Relaxed surfaces of Rb8Ta6O19 (R-3)

Miller indices refer to the conventional cell with roughly a = 9.9 Å, c = 22.5 Å. A slab's termination, or an adsorbate's site, needn't be the most stable one. Unless it was free, the lattice is the bulk crystal's, which may come from another functional.

A (0001) slab (38 O, 16 Rb and 12 Ta atoms), relaxed in r2SCAN:
66
Lattice="9.776 0 0 -4.888 8.4663 0 0 0 32.1353" pbc="T T F"
Rb 0 0 8.401
O -1.019 2.34 9.432
O 3.371 6.414 9.432
O -2.352 8.179 9.432
O 1.086 4.451 9.58
O -1.576 5.3 9.58
O 0.49 7.181 9.58
Rb 6.396 1.189 10.228
Rb 2.72 2.333 10.228
Rb 5.548 4.944 10.228
Ta -0.583 3.804 10.403
Ta 1.885 6.059 10.403
Ta -1.302 7.069 10.403
O 0.571 2.923 11.823
O -2.062 3.779 11.775
O 2.646 4.791 11.775
O 0 5.644 11.79
O -2.642 6.511 11.823
O 2.072 7.499 11.823
O -0.584 8.362 11.775
Ta 1.303 4.213 13.168
Ta -1.891 5.231 13.168
Ta 0.588 7.489 13.168
Rb 2.241 0.499 13.491
Rb 8.223 1.691 13.491
Rb 4.2 6.276 13.491
O -0.482 4.132 14.039
O 1.55 5.983 14.039
O -1.069 6.817 14.039
O 5.905 0.459 14.166
O 2.333 3.123 14.166
O 6.426 4.885 14.166
Rb 4.888 2.822 15.616
Rb 0 5.644 16.519
O -1.538 3.582 17.969
O 2.555 5.343 17.969
O -1.017 8.007 17.969
O 5.957 1.649 18.096
O 3.338 2.483 18.096
O 5.37 4.334 18.096
Rb 0.688 2.19 18.645
Rb -3.335 6.775 18.645
Rb 2.647 7.967 18.645
Ta 4.3 0.978 18.967
Ta 6.779 3.235 18.967
Ta 3.585 4.254 18.967
O 2.816 0.967 20.312
O 7.53 1.955 20.312
O 4.888 2.822 20.345
O 4.317 5.544 20.312
O 5.472 0.104 20.361
O 2.242 3.675 20.361
O 6.95 4.687 20.361
Ta 6.19 1.397 21.733
Ta 3.003 2.407 21.733
Ta 5.471 4.662 21.733
Rb -0.66 3.522 21.908
Rb 2.168 6.133 21.908
Rb -1.508 7.277 21.908
O 4.398 1.285 22.555
O 6.464 3.166 22.555
O 3.802 4.015 22.555
O 7.24 0.287 22.703
O 1.517 2.053 22.703
O 5.907 6.127 22.703
Rb 0 0 23.734

A (0001) slab (38 O, 16 Rb and 12 Ta atoms), relaxed in r2SCAN:
66
Lattice="9.776 0 0 -4.888 8.4663 0 0 0 33.9207" pbc="T T F"
Rb 0 0 8.252
O 3.288 0.647 10.247
O 7.571 2.524 10.247
O 3.805 5.295 10.247
O 0.513 1.496 10.443
O -3.849 7.275 10.443
O 3.336 8.162 10.443
Rb 1.654 3.913 10.964
Rb -2.326 5.078 10.964
Rb 0.673 7.942 10.964
Ta 1.902 0.373 11.336
Ta 8.502 1.461 11.336
Ta 4.26 6.633 11.336
O 0 0 12.698
O 7.143 0.908 12.723
O 2.103 1.826 12.723
O -0.527 2.74 12.676
O 5.418 5.732 12.723
O 2.779 6.64 12.676
O -2.252 7.553 12.676
Ta 0.616 1.839 14.076
Ta -3.604 7.013 14.076
Ta 2.988 8.081 14.076
Rb 4.206 0.615 14.368
Rb 7.14 3.335 14.368
Rb 3.318 4.516 14.368
O 1.557 0.315 14.936
O 8.725 1.191 14.936
O 4.382 6.961 14.936
O 1.058 3.249 15.099
O -2.603 5.925 15.099
O 1.545 7.758 15.099
Rb 0 5.644 16.504
Rb 0 0 17.417
O -1.058 2.395 18.821
O 3.343 6.352 18.821
O -2.285 8.185 18.821
O 1.051 4.453 18.985
O -1.557 5.33 18.985
O 0.506 7.149 18.985
Rb 6.458 1.128 19.552
Rb 2.636 2.309 19.552
Rb 5.57 5.029 19.552
Ta -0.616 3.805 19.845
Ta 1.9 6.03 19.845
Ta -1.284 7.097 19.845
O 0.527 2.905 21.245
O -2.103 3.818 21.198
O 2.633 4.736 21.198
O 0 5.644 21.222
O -2.636 6.558 21.245
O 2.109 7.47 21.245
O -0.53 8.378 21.198
Ta 1.274 4.184 22.584
Ta -1.902 5.271 22.584
Ta 0.628 7.478 22.584
Rb 2.326 0.567 22.956
Rb 8.122 1.731 22.956
Rb 4.216 6.168 22.956
O -0.513 4.149 23.478
O 1.552 5.948 23.478
O -1.039 6.836 23.478
O 5.971 0.349 23.674
O 2.205 3.12 23.674
O 6.488 4.997 23.674
Rb 0 5.644 25.669
